Relaxed crystal structures

CeCu2Si2 (I4/mmm), relaxed in r2SCAN:
{"group": "I4/mmm", "cell": {"a": 4.063, "c": 9.936}, "sites": [["Ce", "2a", 0, 0, 0], ["Cu", "4d", 0, 0.5, 0.25], ["Si", "4e", 0, 0, 0.3789]]}

Ce2AlSi3 (Imm2), relaxed in r2SCAN:
{"group": "Imm2", "cell": {"a": 4.29, "b": 4.24, "c": 14.089}, "sites": [["Ce", "2a", 0, 0, 0], ["Ce", "2b", 0, 0.5, 0.2396], ["Al", "2a", 0, 0, 0.409], ["Si", "2a", 0, 0, 0.5801], ["Si", "2b", 0, 0.5, 0.6592], ["Si", "2b", 0, 0.5, 0.8253]]}

Ce2AlSi3 (Imm2), relaxed in PBE:
{"group": "Imm2", "cell": {"a": 4.209, "b": 4.086, "c": 14.392}, "sites": [["Ce", "2a", 0, 0, 0], ["Ce", "2b", 0, 0.5, 0.2376], ["Al", "2a", 0, 0, 0.4087], ["Si", "2a", 0, 0, 0.5771], ["Si", "2b", 0, 0.5, 0.6605], ["Si", "2b", 0, 0.5, 0.825]]}

Ce2CuSi3 (P6/mmm), relaxed in r2SCAN:
{"group": "P6/mmm", "cell": {"a": 8.072, "c": 4.339}, "sites": [["Ce", "1a", 0, 0, 0], ["Ce", "3f", 0.5, 0, 0], ["Cu", "2d", "1/3", "2/3", 0.5], ["Si", "6m", 0.1686, 0.3372, 0.5]]}

CeGaSi2 (P-3m1), relaxed in r2SCAN:
{"group": "P-3m1", "cell": {"a": 4.169, "c": 11.033}, "sites": [["Ce", "2c", 0, 0, 0.3165], ["Ga", "2d", "1/3", "2/3", 0.0924], ["Si", "2d", "1/3", "2/3", 0.8602], ["Si", "2d", "1/3", "2/3", 0.4924]]}
